Relaxed point defects in CaGa2O4 (Pnma)

Each is one defect in a periodic cell, named by the atoms that it adds and removes. Nearby atoms may have rearranged, and its site needn't be the most stable one. Unless it was free, the lattice is the bulk crystal's, which may come from another functional.

K in place of one Ca atom (Ca15Ga32KO64, charge -1), relaxed in r2SCAN:
112
Lattice="-9.1143 -5.9678 0 9.1143 -5.9678 0 0 -5.9678 10.5643" pbc="T T T"
O 1.027 -9.643 0.166
O 1.076 -6.715 0.235
O 1.077 -3.727 0.235
O 1.028 -0.799 0.166
O 3.895 -9.641 0.736
O -5.219 -6.769 0.733
O 3.808 -6.715 0.755
O 3.807 -3.728 0.755
Ga -0.749 -9.699 1.094
Ga -0.745 -6.717 1.099
Ga 8.367 -6.711 1.095
Ga -0.744 -3.726 1.1
Ga -3.951 -8.212 1.155
Ga 5.165 -8.2 1.155
Ga -3.985 -5.221 1.183
Ga 5.134 -5.222 1.17
Ca 2.219 -8.271 1.629
Ca -6.895 -8.138 1.63
Ca 2.213 -5.222 1.635
K 2.202 -11.189 1.683
O -2.706 -9.693 1.688
O -2.671 -6.718 1.704
O 6.409 -6.718 1.688
O -2.67 -3.724 1.705
O -0.336 -11.189 2.318
O -0.23 -8.214 2.289
O -0.228 -5.222 2.286
O -0.23 -2.228 2.289
O -4.799 -8.204 2.998
O 4.316 -8.206 2.998
O -4.694 -5.221 3.041
O 4.316 -5.222 2.994
Ca -2.347 -11.188 3.641
Ca -2.347 -8.208 3.638
Ca 6.769 -8.202 3.64
O 1.866 -6.711 3.58
Ca -2.341 -5.222 3.639
O 1.866 -3.731 3.58
O 1.852 -12.719 3.719
O 1.853 -9.658 3.718
Ga 0.59 -11.188 4.104
Ga -8.524 -8.206 4.121
Ga 0.591 -8.203 4.12
Ga 0.596 -5.221 4.097
Ga -5.31 -9.695 4.18
Ga 3.816 -9.698 4.185
Ga -5.298 -6.713 4.185
Ga 3.804 -6.716 4.181
O -0.76 -12.688 4.533
O -0.76 -9.69 4.533
O -0.741 -6.717 4.515
O -0.741 -3.727 4.514
O -3.486 -9.701 5.047
O 5.629 -6.71 5.047
O 5.641 -9.686 5.057
O -3.473 -6.725 5.058
O -5.631 -11.189 5.515
O 3.499 -11.189 5.521
O -5.621 -8.216 5.528
O 3.494 -8.193 5.528
O 0.749 -5.222 6.036
O 0.736 -14.183 6.066
O 0.728 -11.19 6.06
O 0.736 -8.195 6.065
Ga -3.808 -11.189 6.377
Ga 5.312 -11.189 6.377
Ga -3.806 -8.207 6.384
Ga 5.309 -8.204 6.384
Ga -0.595 -12.682 6.464
Ga -0.594 -9.698 6.464
Ga 8.526 -9.7 6.458
Ga -0.589 -6.713 6.459
Ca 2.341 -12.683 6.898
Ca -6.772 -9.699 6.924
Ca 2.342 -9.697 6.897
Ca 2.343 -6.71 6.925
O -1.868 -14.172 6.987
O -1.869 -11.19 6.986
O -1.868 -8.207 6.987
O -1.864 -5.222 6.97
O -4.313 -12.678 7.565
O 4.797 -12.676 7.559
O -4.314 -9.701 7.567
O 4.797 -9.703 7.559
O 0.225 -15.675 8.259
O 0.236 -12.679 8.281
O 0.237 -9.699 8.28
O 0.226 -6.703 8.259
O 2.695 -14.169 8.844
O 2.697 -8.21 8.844
Ca -2.214 -12.679 8.93
O -6.415 -11.188 8.863
O 2.69 -11.19 8.854
Ca -2.213 -9.699 8.93
Ca 6.906 -9.702 8.922
Ca -2.207 -6.71 8.922
Ga -5.137 -12.685 9.377
Ga 3.969 -12.683 9.373
Ga -5.136 -9.692 9.38
Ga 3.969 -9.698 9.373
Ga 0.734 -14.172 9.452
Ga -8.356 -11.189 9.48
Ga 0.754 -11.189 9.473
Ga 0.736 -8.207 9.452
O -3.798 -14.201 9.762
O -3.802 -11.189 9.791
O 5.299 -11.19 9.793
O -3.796 -8.177 9.762
O -1.101 -14.157 10.33
O -1.065 -11.189 10.33
O 8.033 -11.189 10.331
O -1.099 -8.221 10.33

K in place of one Ca atom (Ca15Ga32KO64, charge +1), loosely relaxed in r2SCAN:
112
Lattice="-9.1143 -5.9678 0 9.1143 -5.9678 0 0 -5.9678 10.5643" pbc="T T T"
O 1.495 -9.608 0.072
O 1.056 -0.803 0.148
O 1.102 -6.701 0.222
O 1.058 -3.723 0.238
O 2.994 -9.535 0.308
O -5.21 -6.786 0.737
O 3.804 -3.728 0.744
O 3.812 -6.697 0.765
Ga -0.697 -6.728 1.102
Ga 8.414 -6.704 1.102
Ga -0.753 -3.724 1.1
Ga -0.875 -9.706 1.194
Ga -3.975 -8.247 1.161
Ga 5.232 -8.077 1.2
Ga -3.871 -5.376 1.222
Ga 5.114 -5.208 1.175
Ca -6.899 -8.147 1.637
Ca 2.21 -5.18 1.638
O -2.734 -9.697 1.725
O -2.625 -6.775 1.698
O 6.447 -6.674 1.694
O -2.772 -3.726 1.658
K 2.199 -11.257 1.772
Ca 2.161 -8.123 1.795
O -0.318 -11.173 2.329
O -0.197 -8.243 2.29
O -0.243 -5.221 2.29
O -0.239 -2.232 2.293
O 4.295 -8.243 2.92
O -4.797 -8.201 2.992
O -4.678 -5.213 2.99
O 4.313 -5.23 2.99
O 1.862 -6.694 3.626
O 1.869 -3.729 3.594
Ca -2.345 -11.194 3.667
O 1.859 -9.654 3.744
Ca -2.353 -8.206 3.669
Ca 6.797 -8.208 3.668
Ca -2.321 -5.22 3.679
O 1.852 -12.726 3.767
Ga 0.592 -11.182 4.141
Ga -8.519 -8.209 4.138
Ga 0.597 -5.216 4.114
Ga -5.296 -9.696 4.178
Ga 3.827 -9.704 4.191
Ga 0.579 -8.218 4.174
Ga -5.291 -6.719 4.189
Ga 3.813 -6.71 4.188
O -0.756 -12.684 4.538
O -0.763 -9.688 4.544
O -0.737 -6.726 4.52
O -0.736 -3.729 4.522
O -3.48 -9.703 5.041
O 5.633 -6.727 5.038
O 5.647 -9.684 5.051
O -3.468 -6.714 5.057
O -5.613 -11.195 5.512
O 3.521 -11.186 5.503
O -5.601 -8.214 5.52
O 3.513 -8.195 5.503
O 0.719 -14.183 6.083
O 0.721 -11.178 6.08
O 0.73 -8.202 6.093
O 0.734 -5.226 6.052
Ga -3.795 -11.197 6.37
Ga 5.322 -11.189 6.393
Ga -3.795 -8.201 6.38
Ga 5.32 -8.207 6.394
Ga -0.602 -12.675 6.469
Ga -0.606 -9.7 6.485
Ga 8.526 -9.7 6.473
Ga -0.601 -6.719 6.466
Ca 2.342 -12.666 6.846
Ca -6.79 -9.698 6.841
Ca 2.346 -9.696 6.896
Ca 2.347 -6.724 6.888
O -1.861 -14.178 7.004
O -1.878 -11.194 6.998
O -1.875 -8.209 6.999
O -1.857 -5.217 6.989
O -4.282 -9.704 7.547
O -4.279 -12.673 7.591
O 4.839 -12.684 7.591
O 4.805 -9.703 7.563
O 0.269 -15.678 8.303
O 0.202 -12.654 8.287
O 0.216 -9.702 8.3
O 0.193 -6.735 8.264
O 2.689 -14.105 8.673
O -6.421 -11.237 8.746
O 2.708 -8.217 8.843
Ca -2.205 -12.689 8.942
O 2.697 -11.181 8.854
Ca 6.936 -9.708 8.923
Ca -2.214 -6.717 8.939
Ca -2.227 -9.705 8.954
Ga -5.185 -9.693 9.219
Ga 0.811 -14.115 9.372
Ga -5.157 -12.698 9.373
Ga 3.934 -12.678 9.369
Ga -8.309 -11.26 9.392
Ga 3.983 -9.701 9.361
Ga 0.74 -8.224 9.448
Ga 0.756 -11.177 9.469
O -3.756 -14.203 9.781
O 5.331 -11.2 9.809
O -3.915 -11.093 9.89
O -3.916 -8.283 9.872
O -0.946 -17.076 10.369
O -0.949 -14.257 10.367
O -1.093 -11.207 10.352
O -1.123 -8.205 10.35

K in place of one Ca atom (Ca15Ga32KO64, atomic moments summing to 0.9 μB), relaxed in r2SCAN:
112
Lattice="-9.1143 -5.9678 0 9.1143 -5.9678 0 0 -5.9678 10.5643" pbc="T T T"
O 1.018 -9.629 0.151
O 1.07 -6.719 0.226
O 1.071 -3.717 0.226
O 1.016 -0.809 0.153
O 3.884 -9.637 0.724
O -5.233 -6.769 0.723
O 3.804 -6.716 0.748
O 3.803 -3.724 0.748
Ga -0.767 -9.7 1.112
Ga -0.746 -6.709 1.11
Ga 8.347 -6.7 1.116
Ga -0.746 -3.727 1.112
Ga -3.955 -8.211 1.16
Ga 5.162 -8.196 1.162
Ga -3.985 -5.22 1.179
Ga 5.132 -5.22 1.171
Ca 2.217 -8.259 1.641
Ca -6.896 -8.147 1.644
Ca 2.21 -5.219 1.635
K 2.194 -11.185 1.676
O -2.71 -9.69 1.689
O -2.675 -6.717 1.694
O 6.405 -6.714 1.691
O -2.674 -3.721 1.695
O -0.336 -11.184 2.317
O -0.23 -8.212 2.281
O -0.225 -5.219 2.284
O -0.229 -2.223 2.282
O -4.8 -8.2 2.994
O 4.314 -8.206 2.994
O -4.698 -5.219 3.031
O 4.313 -5.22 2.988
Ca -2.352 -11.186 3.647
Ca -2.348 -8.204 3.642
Ca 6.767 -8.203 3.644
O 1.867 -6.709 3.578
Ca -2.342 -5.219 3.638
O 1.866 -3.728 3.579
O 1.851 -12.717 3.713
O 1.852 -9.656 3.713
Ga 0.594 -11.186 4.106
Ga -8.524 -8.205 4.121
Ga 0.59 -8.199 4.12
Ga 0.599 -5.219 4.099
Ga -5.31 -9.694 4.178
Ga 3.812 -9.697 4.183
Ga -5.302 -6.709 4.183
Ga 3.804 -6.714 4.178
O -0.759 -12.685 4.524
O -0.759 -9.688 4.525
O -0.74 -6.714 4.509
O -0.74 -3.725 4.509
O -3.487 -9.697 5.047
O 5.627 -6.709 5.046
O 5.64 -9.687 5.055
O -3.474 -6.721 5.055
O -5.631 -11.187 5.512
O 3.497 -11.187 5.517
O -5.62 -8.212 5.523
O 3.494 -8.194 5.523
O 0.746 -5.22 6.038
O 0.733 -14.181 6.065
O 0.726 -11.188 6.06
O 0.734 -8.193 6.064
Ga -3.807 -11.187 6.373
Ga 5.311 -11.187 6.373
Ga -3.806 -8.204 6.38
Ga 5.309 -8.202 6.379
Ga -0.597 -12.679 6.455
Ga -0.597 -9.697 6.454
Ga 8.523 -9.698 6.45
Ga -0.591 -6.712 6.45
Ca 2.342 -12.679 6.888
Ca -6.771 -9.696 6.911
Ca 2.342 -9.695 6.887
Ca 2.343 -6.71 6.911
O -1.868 -14.17 6.984
O -1.872 -11.188 6.983
O -1.868 -8.206 6.984
O -1.864 -5.22 6.966
O -4.316 -12.676 7.566
O 4.798 -12.674 7.56
O -4.316 -9.699 7.566
O 4.798 -9.7 7.56
O 0.224 -15.666 8.26
O 0.231 -12.674 8.276
O 0.231 -9.701 8.276
O 0.224 -6.708 8.26
O 2.705 -14.167 8.84
O 2.704 -8.208 8.839
Ca -2.21 -12.672 8.918
O -6.423 -11.188 8.867
O 2.688 -11.188 8.852
Ca -2.21 -9.704 8.917
Ca 6.908 -9.706 8.907
Ca -2.207 -6.698 8.905
Ga 0.755 -14.157 9.425
Ga -5.136 -12.681 9.369
Ga 3.97 -12.675 9.369
Ga -5.135 -9.692 9.37
Ga 3.969 -9.7 9.368
Ga 0.756 -8.22 9.424
Ga -8.365 -11.187 9.453
Ga 0.756 -11.188 9.465
O -3.778 -14.197 9.768
O -3.802 -11.188 9.79
O 5.304 -11.187 9.793
O -3.775 -8.176 9.77
O -1.097 -14.167 10.334
O -1.066 -11.185 10.333
O 8.041 -11.186 10.335
O -1.095 -8.204 10.335

K in place of one Ca atom (Ca15Ga32KO64, charge +1), loosely relaxed in HSE06:
112
Lattice="-9.1143 -5.9678 0 9.1143 -5.9678 0 0 -5.9678 10.5643" pbc="T T T"
O 1.523 -9.592 0.064
O 1.052 -0.811 0.14
O 1.099 -6.691 0.221
O 1.054 -3.724 0.238
O 2.959 -9.532 0.293
O -5.204 -6.802 0.734
O 3.809 -3.733 0.745
O 3.813 -6.69 0.765
Ga -0.69 -6.724 1.101
Ga 8.418 -6.701 1.103
Ga -0.749 -3.722 1.099
Ga -0.885 -9.7 1.19
Ga -3.975 -8.253 1.158
Ga 5.243 -8.077 1.202
Ga -3.859 -5.384 1.227
Ga 5.112 -5.211 1.175
Ca -6.898 -8.152 1.63
Ca 2.209 -5.177 1.633
O -2.734 -9.698 1.721
O -2.621 -6.774 1.696
O 6.444 -6.677 1.692
O -2.767 -3.728 1.662
K 2.196 -11.254 1.77
Ca 2.161 -8.12 1.792
O -0.327 -11.169 2.327
O -0.198 -8.24 2.286
O -0.242 -5.218 2.287
O -0.236 -2.227 2.287
O 4.292 -8.245 2.913
O -4.798 -8.204 2.997
O -4.674 -5.218 2.988
O 4.314 -5.229 2.994
O 1.863 -6.694 3.621
O 1.871 -3.73 3.596
Ca -2.346 -11.196 3.674
Ca -2.351 -8.205 3.676
Ca 6.799 -8.211 3.674
Ca -2.316 -5.218 3.688
O 1.85 -12.726 3.769
O 1.857 -9.651 3.75
Ga 0.594 -11.181 4.142
Ga -8.513 -8.208 4.135
Ga 0.603 -5.218 4.112
Ga -5.293 -9.695 4.18
Ga 3.833 -9.705 4.188
Ga 0.579 -8.221 4.177
Ga -5.287 -6.722 4.189
Ga 3.815 -6.708 4.189
O -0.755 -12.682 4.537
O -0.737 -6.727 4.522
O -0.733 -3.729 4.519
O -0.763 -9.689 4.55
O -3.482 -9.705 5.049
O 5.631 -6.727 5.039
O 5.648 -9.685 5.051
O -3.468 -6.714 5.06
O -5.613 -11.197 5.515
O 3.521 -11.188 5.502
O -5.6 -8.214 5.524
O 3.515 -8.194 5.504
O 0.735 -5.226 6.045
O 0.72 -14.185 6.076
O 0.721 -11.18 6.078
O 0.73 -8.204 6.092
Ga -3.799 -11.199 6.376
Ga 5.319 -11.191 6.397
Ga -3.799 -8.199 6.386
Ga 5.319 -8.209 6.397
Ga -0.606 -12.676 6.463
Ga -0.611 -9.702 6.487
Ga 8.525 -9.701 6.464
Ga -0.603 -6.719 6.464
Ca 2.341 -12.671 6.848
Ca -6.794 -9.698 6.84
Ca 2.345 -9.697 6.894
Ca 2.347 -6.722 6.886
O -1.858 -14.179 7
O -1.88 -11.196 7
O -1.878 -8.211 7
O -1.856 -5.217 6.983
O -4.278 -12.675 7.596
O 4.84 -12.683 7.596
O -4.289 -9.704 7.555
O 4.805 -9.705 7.562
O 0.273 -15.677 8.296
O 0.201 -12.652 8.284
O 0.219 -9.7 8.301
O 0.19 -6.732 8.261
O 2.686 -14.095 8.674
O -6.427 -11.245 8.749
O 2.713 -8.22 8.847
Ca -2.204 -12.692 8.943
O 2.701 -11.176 8.861
Ca 6.944 -9.708 8.923
Ca -2.217 -6.716 8.939
Ca -2.233 -9.705 8.968
Ga -5.185 -9.695 9.228
Ga 0.808 -14.111 9.365
Ga -5.163 -12.704 9.376
Ga 3.926 -12.674 9.375
Ga -8.314 -11.259 9.382
Ga 3.989 -9.7 9.363
Ga 0.734 -8.225 9.446
Ga 0.752 -11.173 9.464
O -3.747 -14.207 9.781
O 5.337 -11.199 9.813
O -3.922 -11.093 9.902
O -3.922 -8.282 9.88
O -1.095 -11.205 10.346
O -1.129 -8.202 10.348
O -0.94 -17.072 10.366
O -0.946 -14.252 10.361

K in place of one Ca atom (Ca15Ga32KO64, charge -1), relaxed in HSE06:
112
Lattice="-9.1143 -5.9678 0 9.1143 -5.9678 0 0 -5.9678 10.5643" pbc="T T T"
O 1.023 -9.637 0.155
O 1.074 -6.714 0.235
O 1.073 -3.729 0.235
O 1.023 -0.806 0.155
O 3.901 -9.636 0.73
O -5.215 -6.776 0.732
O 3.809 -6.713 0.755
O 3.809 -3.73 0.756
Ga -0.747 -9.698 1.095
Ga -0.744 -6.717 1.102
Ga 8.367 -6.713 1.095
Ga -0.744 -3.725 1.101
Ga -3.947 -8.214 1.157
Ga 5.167 -8.196 1.158
Ga -3.989 -5.223 1.187
Ga 5.136 -5.222 1.171
Ca 2.218 -8.267 1.627
Ca -6.897 -8.144 1.627
Ca 2.21 -5.221 1.634
K 2.198 -11.189 1.688
O -2.706 -9.694 1.689
O -2.672 -6.716 1.702
O 6.408 -6.716 1.689
O -2.673 -3.726 1.701
O -0.342 -11.189 2.316
O -0.23 -8.216 2.286
O -0.232 -5.221 2.287
O -0.231 -2.227 2.287
O -4.802 -8.203 3.001
O 4.312 -8.208 3.001
O -4.696 -5.222 3.045
O 4.315 -5.221 2.995
Ca -2.349 -11.19 3.644
Ca -2.346 -8.203 3.64
Ca 6.767 -8.207 3.639
O 1.866 -6.709 3.585
Ca -2.344 -5.22 3.64
O 1.866 -3.733 3.585
O 1.849 -12.722 3.726
O 1.848 -9.656 3.727
Ga 0.592 -11.189 4.102
Ga -8.523 -8.21 4.119
Ga 0.591 -8.199 4.119
Ga 0.597 -5.22 4.097
Ga -5.308 -9.694 4.179
Ga 3.817 -9.698 4.185
Ga -5.297 -6.713 4.186
Ga 3.806 -6.717 4.179
O -0.759 -12.688 4.531
O -0.759 -9.69 4.531
O -0.743 -6.714 4.519
O -0.743 -3.728 4.519
O -3.486 -9.699 5.046
O 5.628 -6.711 5.046
O 5.639 -9.686 5.058
O -3.474 -6.723 5.058
O -5.631 -11.189 5.515
O 3.496 -11.189 5.523
O -5.621 -8.217 5.531
O 3.493 -8.194 5.53
O 0.749 -5.221 6.031
O 0.736 -14.183 6.06
O 0.73 -11.189 6.054
O 0.735 -8.196 6.06
Ga -3.81 -11.189 6.376
Ga 5.307 -11.189 6.38
Ga -3.808 -8.205 6.386
Ga 5.306 -8.205 6.387
Ga -0.596 -12.68 6.459
Ga -0.596 -9.699 6.459
Ga 8.526 -9.7 6.459
Ga -0.589 -6.712 6.459
Ca 2.341 -12.682 6.9
Ca -6.772 -9.7 6.923
Ca 2.341 -9.695 6.9
Ca 2.341 -6.713 6.922
O -1.867 -14.169 6.98
O -1.869 -11.19 6.983
O -1.866 -8.209 6.981
O -1.865 -5.222 6.966
O -4.313 -12.676 7.565
O 4.798 -12.675 7.562
O -4.312 -9.701 7.564
O 4.798 -9.704 7.562
O 0.228 -15.673 8.258
O 0.235 -12.676 8.276
O 0.235 -9.703 8.276
O 0.227 -6.706 8.258
O 2.701 -14.17 8.847
O 2.699 -8.208 8.848
Ca -2.213 -12.681 8.932
O -6.409 -11.191 8.868
O 2.693 -11.189 8.859
Ca -2.212 -9.698 8.931
Ca 6.911 -9.699 8.922
Ca -2.203 -6.711 8.923
Ga 0.732 -14.165 9.444
Ga -5.131 -12.69 9.38
Ga 3.97 -12.682 9.378
Ga -5.132 -9.691 9.378
Ga 3.97 -9.695 9.378
Ga 0.731 -8.214 9.445
Ga -8.357 -11.19 9.474
Ga 0.752 -11.19 9.47
O -3.792 -14.205 9.768
O -3.801 -11.189 9.798
O 5.301 -11.188 9.796
O -3.793 -8.174 9.768
O -1.097 -14.156 10.329
O -1.066 -11.189 10.33
O 8.036 -11.189 10.332
O -1.099 -8.222 10.328

K in place of one Ca atom (Ca15Ga32KO64, atomic moments summing to 0.9 μB), loosely relaxed in HSE06:
112
Lattice="-9.1143 -5.9678 0 9.1143 -5.9678 0 0 -5.9678 10.5643" pbc="T T T"
O 1.015 -0.791 0.147
O 0.946 -9.54 0.159
O 1.067 -6.723 0.226
O 1.071 -3.727 0.236
O 3.86 -9.622 0.719
O -5.214 -6.769 0.729
O 3.804 -6.707 0.751
O 3.819 -3.719 0.75
Ga 8.359 -6.734 1.096
Ga -0.748 -3.726 1.104
Ga -0.834 -9.757 1.199
Ga -3.956 -8.21 1.169
Ga 5.157 -8.199 1.156
Ga -0.709 -6.695 1.152
Ga -3.991 -5.22 1.183
Ga 5.128 -5.233 1.178
Ca -6.898 -8.13 1.627
Ca 2.218 -5.2 1.635
K 2.179 -11.168 1.661
O -2.722 -9.705 1.722
Ca 2.233 -8.219 1.679
O -2.644 -6.738 1.682
O 6.405 -6.722 1.685
O -2.683 -3.731 1.691
O -0.339 -11.214 2.329
O -0.239 -8.228 2.293
O -0.218 -5.209 2.296
O -0.23 -2.234 2.285
O -4.797 -8.199 2.998
O 4.312 -8.206 3.001
O -4.697 -5.221 3.029
O 4.312 -5.223 2.997
Ca 6.767 -8.208 3.642
O 1.864 -6.709 3.584
Ca -2.342 -5.22 3.644
O 1.87 -3.728 3.587
O 1.852 -12.715 3.713
Ca -2.356 -11.202 3.671
O 1.848 -9.657 3.718
Ca -2.352 -8.205 3.665
Ga 0.601 -11.191 4.117
Ga -8.519 -8.206 4.119
Ga 0.59 -8.207 4.132
Ga 0.606 -5.218 4.108
Ga -5.306 -9.693 4.177
Ga 3.818 -9.698 4.184
Ga -5.295 -6.709 4.177
Ga 3.806 -6.716 4.187
O -0.756 -12.693 4.532
O -0.758 -9.697 4.534
O -0.738 -6.716 4.515
O -0.737 -3.727 4.517
O -3.49 -9.703 5.054
O 5.64 -9.686 5.061
O -3.475 -6.719 5.059
O 5.628 -6.715 5.06
O -5.629 -11.194 5.517
O 3.5 -11.183 5.513
O -5.616 -8.213 5.522
O 3.495 -8.194 5.531
O 0.748 -5.223 6.039
O 0.737 -14.18 6.066
O 0.728 -11.191 6.063
O 0.733 -8.199 6.064
Ga -0.6 -12.682 6.449
Ga -3.813 -11.189 6.383
Ga 5.31 -11.188 6.375
Ga 8.531 -9.699 6.45
Ga -3.81 -8.205 6.387
Ga 5.306 -8.205 6.388
Ga -0.597 -6.718 6.449
Ga -0.596 -9.7 6.462
Ca 2.355 -12.673 6.871
Ca -6.762 -9.701 6.901
Ca 2.344 -9.694 6.9
Ca 2.342 -6.717 6.918
O -1.862 -14.173 6.993
O -1.871 -11.192 6.988
O -1.872 -8.213 6.98
O -1.859 -5.222 6.969
O -4.317 -12.676 7.58
O 4.799 -12.671 7.56
O -4.321 -9.702 7.568
O 4.801 -9.701 7.567
O 0.213 -6.725 8.248
O 0.244 -15.667 8.265
O 0.22 -12.664 8.277
O 0.237 -9.7 8.283
O 2.709 -14.158 8.823
Ca -2.214 -12.666 8.911
O -6.441 -11.171 8.893
O 2.693 -11.188 8.861
Ca -2.209 -9.701 8.933
Ca 6.904 -9.738 8.886
O 2.717 -8.204 8.861
Ca -2.212 -6.726 8.922
Ga 0.822 -14.113 9.352
Ga -5.134 -12.678 9.384
Ga 3.978 -12.666 9.374
Ga -8.398 -11.228 9.42
Ga -5.122 -9.687 9.373
Ga 3.983 -9.693 9.379
Ga 0.757 -11.175 9.474
Ga 0.736 -8.218 9.451
O -3.724 -14.203 9.789
O -3.806 -11.183 9.799
O 5.307 -11.189 9.802
O -3.801 -8.176 9.767
O -1.06 -11.218 10.337
O 8.047 -11.186 10.343
O -1.099 -8.23 10.329
O -1.018 -14.279 10.36
